Relaxed structures from a DFT study of Be on Ga's site at the As core of the 30° Shockley partial in GaAs (F-43m)

They can include metastable forms and reference structures, such as a clean host or a free molecule. Learned potentials proposed many of the starting structures, and made any amorphous part.

The defect in the dipole's cell (As288BeGa287, charge -1), relaxed in r2SCAN:
576
Lattice="21.4436 -19.6645 0.9696 20.3312 19.6645 -0.8532 0 0 16.0337" pbc="T T T"
As 12.494 9.402 -0.36
Ga 28.723 10.23 -0.285
As 17.191 6.128 -0.183
As 24.149 6.121 -0.152
Ga 19.51 6.937 -0.151
Ga 26.455 6.937 -0.205
As 19.488 9.392 -0.163
As 26.427 9.389 -0.208
Ga 14.828 10.211 -0.232
Ga 21.804 10.206 -0.157
As 14.856 12.673 -0.205
As 21.909 2.849 -0.072
Ga 17.245 3.674 -0.117
Ga 24.213 3.668 -0.098
As 21.807 12.661 -0.121
Ga 17.188 13.486 -0.131
Ga 24.118 13.479 -0.148
As 24.144 15.932 -0.074
Ga 22.016 0.396 0.045
As 17.254 15.942 -0.046
Ga 19.586 16.777 -0.018
Ga 15.15 0.394 0.063
Ga 26.859 -2.86 0.236
Ga 12.978 -2.849 0.298
As 12.893 -0.395 0.279
As 29.295 -6.939 0.401
As 31.643 -3.586 0.394
Ga 10.731 -6.288 0.474
Ga 31.624 -6.069 0.495
As 10.765 -3.884 0.489
As 8.395 -7.003 0.598
Ga 6.109 -2.897 0.723
Ga 34 -2.808 0.861
As 6.165 -0.429 0.872
Ga 3.927 0.438 0.973
As 41.229 -0.424 1.1
Ga 38.939 0.411 1.16
As 4.23 2.882 1.206
As 34.163 -0.365 1.278
Ga 6.598 3.674 1.273
As 6.645 6.136 1.372
Ga 34.489 3.748 1.505
As 34.526 6.191 1.536
Ga 8.993 6.921 1.558
Ga 11.329 10.251 1.617
As 11.428 2.649 1.692
As 32.189 2.995 1.674
As 13.678 6.104 1.72
Ga 29.907 6.998 1.672
As 29.891 9.436 1.695
As 9.713 -0.562 1.792
Ga 13.684 3.635 1.793
Ga 27.676 3.678 1.849
As 27.62 6.134 1.79
Ga 16.002 6.93 1.804
As 15.996 9.392 1.784
As 22.962 9.389 1.843
Ga 18.321 10.207 1.838
Ga 25.272 10.206 1.805
As 25.27 12.658 1.836
As 18.426 2.854 1.91
As 25.379 2.854 1.91
Ga 20.736 3.667 1.92
As 20.677 6.121 1.861
Ga 22.989 6.935 1.853
As 18.339 12.665 1.875
Ga 20.66 13.485 1.894
As 23.214 -0.422 2.047
As 30.041 -0.409 1.954
Be 11.73 0.383 2.047
Ga 25.514 0.4 2.008
As 20.713 15.942 1.978
Ga 23.031 16.773 1.96
As 16.261 -0.413 2.113
Ga 18.556 0.403 2.07
As 18.732 -16.789 2.208
Ga 21.046 -15.959 2.176
As 21.039 -3.686 2.19
Ga 16.394 -2.862 2.217
Ga 23.351 -2.873 2.191
As 21.109 -13.504 2.251
Ga 16.498 -12.667 2.312
Ga 23.431 -12.688 2.262
As 16.501 -10.217 2.335
As 23.451 -10.23 2.29
Ga 18.81 -9.404 2.291
Ga 25.777 -9.418 2.333
As 18.787 -6.952 2.274
As 25.768 -6.96 2.306
Ga 21.098 -6.139 2.257
As 14.104 -3.694 2.306
As 28.051 -3.681 2.284
Ga 30.372 -2.822 2.32
Ga 14.152 -6.142 2.352
Ga 28.094 -6.138 2.378
Ga 9.569 -2.947 2.407
Ga 32.169 0.654 2.376
As 30.452 -10.263 2.484
Ga 11.876 -9.434 2.468
As 11.861 -6.995 2.497
As 32.794 -6.936 2.535
Ga 7.242 -6.185 2.616
As 7.269 -3.742 2.67
Ga 7.578 0.389 2.734
Ga 35.135 -6.151 2.757
As 35.191 -3.693 2.843
Ga 37.548 -2.89 2.937
As 2.84 -0.426 2.976
Ga 0.557 0.419 3.037
As 37.792 -0.436 3.146
Ga 35.509 0.367 3.244
As 7.811 2.816 3.263
As 35.617 2.856 3.46
Ga 10.201 3.556 3.57
As 10.171 6.051 3.588
Ga 33.378 6.992 3.561
As 12.495 9.401 3.648
Ga 31.082 3.847 3.69
As 31.049 6.262 3.68
Ga 12.491 6.923 3.694
Ga 28.736 10.228 3.719
As 14.913 2.843 3.834
As 28.839 2.86 3.841
As 17.184 6.118 3.824
Ga 26.462 6.948 3.8
As 19.488 9.39 3.844
As 26.432 9.399 3.798
Ga 14.825 10.216 3.775
As 14.847 12.681 3.806
As 21.913 2.851 3.933
Ga 17.233 3.66 3.891
Ga 24.214 3.668 3.908
As 24.157 6.123 3.854
Ga 19.504 6.933 3.857
Ga 21.805 10.208 3.851
As 21.819 12.666 3.885
Ga 17.179 13.487 3.882
Ga 24.133 13.489 3.857
As 24.188 15.947 3.931
Ga 22.052 0.4 4.042
Ga 28.91 0.379 3.978
As 17.236 15.943 3.974
Ga 19.565 16.774 3.995
As 12.64 -0.401 4.053
As 19.759 -0.419 4.062
As 26.625 -0.424 4.056
Ga 14.981 0.39 4.069
As 22.189 -16.784 4.174
Ga 17.579 -15.963 4.231
Ga 24.521 -15.957 4.185
As 17.571 -3.688 4.216
As 24.529 -3.694 4.219
Ga 19.871 -2.87 4.184
As 17.64 -13.504 4.298
As 24.589 -13.501 4.269
Ga 19.951 -12.684 4.264
Ga 26.924 -12.691 4.332
As 19.965 -10.227 4.292
Ga 22.283 -9.412 4.29
As 15.324 -6.959 4.339
As 22.265 -6.958 4.271
Ga 17.627 -6.138 4.279
Ga 24.585 -6.148 4.295
Ga 26.846 -2.869 4.253
Ga 12.928 -2.822 4.287
As 13.049 -10.239 4.438
As 26.953 -10.228 4.352
Ga 15.348 -9.406 4.351
As 29.299 -6.937 4.409
As 31.66 -3.584 4.399
Ga 29.289 -9.412 4.46
Ga 10.671 -6.128 4.487
Ga 31.63 -6.068 4.5
As 10.638 -3.656 4.495
As 8.386 -6.99 4.604
Ga 6.179 -2.895 4.719
As 6.435 -0.433 4.804
Ga 34.041 -2.846 4.854
Ga 4.109 0.413 4.934
Ga 32.255 0.649 4.86
As 41.157 -0.425 5.129
Ga 38.869 0.415 5.203
As 4.258 2.871 5.203
As 34.38 -0.431 5.274
Ga 6.611 3.668 5.256
As 6.653 6.132 5.366
Ga 34.51 3.753 5.485
As 34.534 6.194 5.544
As 32.227 2.974 5.638
Ga 8.997 6.915 5.551
Ga 11.329 10.251 5.624
As 11.385 2.775 5.708
As 13.676 6.108 5.731
Ga 29.901 7.007 5.71
As 29.889 9.443 5.714
Ga 13.717 3.64 5.806
Ga 27.667 3.682 5.828
As 27.615 6.138 5.799
Ga 16.004 6.93 5.812
As 15.997 9.391 5.79
Ga 18.323 10.205 5.845
Ga 25.268 10.197 5.814
As 30.241 -0.352 5.947
As 18.43 2.853 5.912
As 25.372 2.853 5.919
Ga 20.74 3.666 5.925
As 20.678 6.119 5.867
Ga 22.989 6.932 5.857
As 22.959 9.385 5.851
As 25.258 12.646 5.85
As 18.344 12.663 5.879
Ga 20.664 13.485 5.897
As 16.276 -0.42 6.039
Ga 18.57 0.403 6.033
Ga 25.478 0.4 6.047
As 20.721 15.942 5.975
Ga 23.039 16.781 5.951
As 23.188 -0.425 6.074
As 18.718 -16.786 6.221
Ga 21.036 -15.957 6.188
As 21.036 -3.688 6.204
Ga 16.399 -2.868 6.207
Ga 23.347 -2.875 6.204
Ga 11.656 0.357 6.201
As 21.104 -13.501 6.261
Ga 16.504 -12.664 6.318
Ga 23.425 -12.68 6.272
As 16.503 -10.215 6.347
As 23.452 -10.223 6.298
Ga 18.811 -9.404 6.302
Ga 25.78 -9.411 6.343
As 18.785 -6.952 6.287
As 25.776 -6.951 6.315
Ga 14.155 -6.146 6.34
Ga 21.097 -6.14 6.269
As 14.106 -3.695 6.268
As 28.074 -3.662 6.289
Ga 30.4 -2.785 6.319
Ga 11.876 -9.439 6.441
As 11.863 -7 6.435
Ga 28.105 -6.124 6.384
As 30.454 -10.268 6.489
As 32.79 -6.935 6.546
Ga 7.229 -6.211 6.634
Ga 9.528 -3.005 6.619
As 7.228 -3.773 6.715
Ga 35.13 -6.149 6.776
As 35.176 -3.689 6.879
As 2.88 -0.417 6.911
Ga 7.363 0.424 6.942
Ga 37.528 -2.879 6.958
Ga 0.59 0.419 6.991
As 9.534 -0.613 7.242
As 37.708 -0.418 7.202
Ga 35.413 0.444 7.334
As 7.765 2.847 7.29
As 35.601 2.902 7.481
Ga 10.16 3.591 7.628
As 10.158 6.074 7.605
Ga 33.371 6.997 7.567
Ga 31.084 3.728 7.675
As 31.069 6.181 7.677
Ga 12.49 6.927 7.706
As 12.495 9.404 7.656
Ga 28.723 10.226 7.731
As 14.944 2.847 7.848
As 28.812 2.884 7.839
As 17.193 6.129 7.832
Ga 26.455 6.935 7.812
As 26.426 9.387 7.808
Ga 14.829 10.212 7.783
As 14.856 12.674 7.811
Ga 28.997 0.439 7.912
As 21.908 2.848 7.943
Ga 17.254 3.676 7.897
Ga 24.213 3.667 7.918
As 24.149 6.12 7.865
Ga 19.512 6.938 7.865
As 19.488 9.392 7.853
Ga 21.804 10.205 7.86
As 21.806 12.66 7.895
Ga 17.188 13.486 7.885
Ga 24.117 13.477 7.868
As 24.14 15.931 7.943
As 26.696 -0.412 8.033
As 17.254 15.943 7.971
Ga 19.586 16.777 7.998
As 12.962 -0.456 8.14
As 19.712 -0.417 8.075
Ga 15.209 0.406 8.063
Ga 22.014 0.395 8.059
As 22.197 -16.785 8.173
Ga 17.58 -15.958 8.247
Ga 24.529 -15.96 8.182
As 17.555 -3.685 8.225
As 24.539 -3.687 8.226
Ga 19.858 -2.868 8.193
As 17.639 -13.5 8.311
As 24.592 -13.503 8.269
Ga 19.951 -12.682 8.275
Ga 26.929 -12.701 8.334
As 19.969 -10.226 8.301
Ga 22.286 -9.41 8.3
As 15.307 -6.953 8.348
As 22.271 -6.955 8.279
Ga 17.615 -6.137 8.289
Ga 24.591 -6.142 8.302
Ga 12.99 -2.913 8.299
Ga 26.859 -2.86 8.253
As 13.027 -10.219 8.447
As 26.954 -10.235 8.358
Ga 15.335 -9.404 8.359
As 29.296 -6.941 8.418
As 31.643 -3.587 8.411
Ga 29.289 -9.418 8.466
Ga 10.732 -6.301 8.487
Ga 31.624 -6.07 8.511
As 10.759 -3.894 8.492
As 8.393 -7.006 8.613
Ga 6.105 -2.901 8.737
Ga 34 -2.808 8.878
As 6.147 -0.428 8.875
Ga 3.91 0.439 8.983
As 41.229 -0.424 9.116
Ga 38.939 0.411 9.177
As 4.226 2.882 9.222
As 34.163 -0.365 9.296
Ga 6.592 3.679 9.286
As 6.641 6.139 9.388
Ga 34.489 3.748 9.522
As 34.526 6.191 9.553
Ga 8.989 6.922 9.575
Ga 11.33 10.25 9.634
As 11.429 2.805 9.705
As 32.189 2.995 9.691
As 13.689 6.126 9.738
Ga 29.907 6.997 9.689
As 29.891 9.436 9.712
As 9.589 -0.622 9.773
Ga 13.745 3.667 9.814
As 27.62 6.133 9.807
Ga 16.015 6.941 9.822
As 16 9.399 9.801
Ga 25.271 10.202 9.822
As 18.429 2.854 9.926
As 25.379 2.853 9.926
Ga 20.74 3.667 9.936
Ga 27.676 3.677 9.866
As 20.678 6.121 9.878
Ga 22.989 6.934 9.87
As 22.961 9.387 9.86
Ga 18.325 10.211 9.855
As 18.341 12.668 9.892
As 25.265 12.653 9.853
Ga 20.661 13.486 9.911
As 30.041 -0.409 9.97
Ga 25.512 0.4 10.025
As 20.713 15.942 9.995
Ga 23.03 16.774 9.977
As 16.272 -0.417 10.128
As 23.21 -0.422 10.064
Ga 11.774 0.39 10.09
Ga 18.568 0.405 10.085
As 18.733 -16.789 10.225
Ga 21.046 -15.959 10.193
As 21.038 -3.686 10.206
Ga 16.405 -2.868 10.233
Ga 23.35 -2.873 10.208
As 21.109 -13.504 10.268
Ga 16.497 -12.665 10.329
Ga 23.431 -12.688 10.279
As 23.451 -10.23 10.307
Ga 18.81 -9.404 10.307
As 18.786 -6.952 10.29
As 25.768 -6.96 10.323
Ga 21.098 -6.138 10.274
As 14.113 -3.701 10.323
As 28.051 -3.682 10.301
Ga 30.372 -2.823 10.337
As 16.499 -10.214 10.352
Ga 25.777 -9.418 10.35
Ga 14.155 -6.152 10.369
Ga 28.094 -6.139 10.395
Ga 9.563 -3.008 10.426
Ga 32.169 0.654 10.392
As 30.452 -10.264 10.502
Ga 11.875 -9.436 10.484
As 11.86 -6.995 10.514
As 32.794 -6.936 10.552
Ga 7.237 -6.199 10.633
As 7.255 -3.756 10.688
Ga 35.136 -6.151 10.774
Ga 7.503 0.41 10.764
As 35.192 -3.693 10.86
Ga 37.548 -2.89 10.954
As 2.84 -0.426 10.994
Ga 0.556 0.418 11.054
As 37.793 -0.436 11.164
Ga 35.509 0.366 11.261
As 7.804 2.824 11.281
As 35.617 2.856 11.477
Ga 10.184 3.575 11.643
As 10.167 6.064 11.614
Ga 33.378 6.992 11.578
Ga 31.082 3.847 11.706
As 31.049 6.262 11.697
Ga 12.495 6.925 11.719
As 12.495 9.402 11.667
Ga 28.737 10.226 11.737
As 17.188 6.122 11.843
Ga 26.462 6.948 11.817
As 26.432 9.399 11.816
Ga 14.826 10.218 11.794
As 14.847 12.682 11.823
As 14.924 2.851 11.864
As 28.839 2.86 11.858
Ga 17.247 3.666 11.912
Ga 24.215 3.668 11.925
As 24.157 6.123 11.872
Ga 19.508 6.935 11.875
As 19.489 9.392 11.861
Ga 21.807 10.209 11.869
As 21.818 12.666 11.902
Ga 17.18 13.487 11.899
Ga 24.133 13.487 11.876
As 24.186 15.946 11.948
Ga 28.91 0.379 11.995
As 21.913 2.851 11.951
As 17.236 15.944 11.991
Ga 19.565 16.775 12.013
As 19.755 -0.418 12.085
As 26.624 -0.424 12.073
Ga 15.051 0.404 12.106
Ga 22.05 0.4 12.06
As 22.189 -16.784 12.191
Ga 17.579 -15.963 12.247
Ga 24.521 -15.957 12.204
As 17.572 -3.689 12.236
As 24.528 -3.694 12.236
Ga 19.873 -2.869 12.202
As 12.73 -0.431 12.228
As 17.64 -13.504 12.315
As 24.588 -13.501 12.287
Ga 19.951 -12.684 12.281
As 19.965 -10.227 12.309
Ga 22.282 -9.413 12.307
As 22.264 -6.958 12.287
Ga 17.627 -6.139 12.297
Ga 24.585 -6.148 12.312
Ga 12.942 -2.877 12.32
Ga 26.846 -2.869 12.269
Ga 26.923 -12.691 12.353
As 26.953 -10.228 12.369
Ga 15.347 -9.404 12.37
As 15.322 -6.956 12.362
As 29.3 -6.938 12.426
As 31.66 -3.585 12.416
As 13.048 -10.237 12.456
Ga 29.289 -9.414 12.48
Ga 10.672 -6.132 12.507
Ga 31.63 -6.069 12.518
As 10.637 -3.655 12.524
As 8.386 -6.991 12.623
Ga 6.177 -2.901 12.742
As 6.428 -0.439 12.84
Ga 34.041 -2.846 12.871
Ga 32.255 0.649 12.876
Ga 4.102 0.413 12.958
As 41.159 -0.425 13.148
Ga 38.87 0.414 13.22
As 4.258 2.87 13.222
As 34.379 -0.431 13.291
Ga 6.612 3.668 13.29
As 6.653 6.132 13.386
Ga 34.51 3.753 13.501
As 34.534 6.194 13.561
Ga 8.997 6.915 13.586
Ga 11.329 10.252 13.644
As 11.386 2.776 13.748
As 32.227 2.975 13.655
Ga 29.902 7.008 13.727
As 29.889 9.444 13.733
Ga 13.719 3.64 13.84
Ga 27.667 3.683 13.845
As 13.676 6.108 13.753
As 27.616 6.139 13.816
Ga 16.004 6.931 13.832
As 15.997 9.392 13.808
Ga 25.269 10.198 13.832
As 18.432 2.854 13.935
As 25.372 2.854 13.936
Ga 20.742 3.666 13.944
As 20.678 6.12 13.886
Ga 22.99 6.932 13.875
As 22.96 9.385 13.868
Ga 18.323 10.206 13.863
As 25.26 12.647 13.868
As 18.344 12.663 13.896
Ga 20.665 13.486 13.915
As 30.241 -0.352 13.964
As 20.721 15.942 13.992
Ga 23.04 16.781 13.971
As 16.28 -0.42 14.091
As 23.188 -0.425 14.092
Ga 18.573 0.404 14.064
Ga 25.478 0.4 14.063
As 18.718 -16.786 14.238
Ga 21.036 -15.957 14.206
As 21.036 -3.688 14.222
Ga 16.4 -2.87 14.227
Ga 23.347 -2.875 14.221
As 21.104 -13.501 14.278
Ga 16.504 -12.664 14.335
Ga 23.426 -12.68 14.29
As 23.452 -10.223 14.315
Ga 18.811 -9.403 14.319
As 18.785 -6.952 14.305
As 25.776 -6.951 14.331
Ga 21.097 -6.14 14.286
As 14.107 -3.69 14.317
As 28.074 -3.661 14.305
Ga 30.4 -2.785 14.335
Ga 11.65 0.375 14.337
As 16.502 -10.215 14.365
Ga 25.78 -9.411 14.362
Ga 14.155 -6.142 14.369
Ga 28.105 -6.124 14.401
As 30.454 -10.268 14.51
Ga 11.876 -9.436 14.459
As 11.863 -6.996 14.457
As 32.79 -6.935 14.563
Ga 7.231 -6.209 14.653
As 7.232 -3.772 14.735
Ga 9.531 -2.994 14.658
Ga 35.13 -6.149 14.794
As 35.176 -3.689 14.896
As 2.884 -0.418 14.937
Ga 37.528 -2.879 14.976
Ga 0.592 0.419 15.011
Ga 7.371 0.43 14.975
As 37.708 -0.418 15.219
As 9.532 -0.609 15.298
As 7.78 2.85 15.312
Ga 35.413 0.444 15.351
As 35.601 2.902 15.497
As 10.16 6.059 15.63
Ga 33.371 6.997 15.584
Ga 10.192 3.567 15.71
Ga 31.084 3.729 15.692
As 31.069 6.181 15.694
Ga 12.486 6.925 15.73
Ga 28.997 0.439 15.929
As 14.939 2.844 15.874
As 28.812 2.884 15.856
As 26.697 -0.412 16.049
As 19.715 -0.417 16.1
As 22.198 -16.785 16.19
Ga 24.53 -15.96 16.202
As 17.554 -3.683 16.246
As 24.539 -3.687 16.243
Ga 19.857 -2.868 16.211
Ga 17.58 -15.958 16.264
As 17.639 -13.5 16.327
As 24.592 -13.503 16.286
Ga 19.951 -12.682 16.292
As 19.969 -10.226 16.318
Ga 22.286 -9.41 16.317
As 22.271 -6.955 16.296
Ga 17.615 -6.135 16.307
Ga 24.592 -6.142 16.319
Ga 26.93 -12.702 16.355
As 26.954 -10.235 16.376
Ga 15.336 -9.404 16.377
As 15.308 -6.954 16.37
As 13.027 -10.218 16.464
Ga 29.288 -9.415 16.485
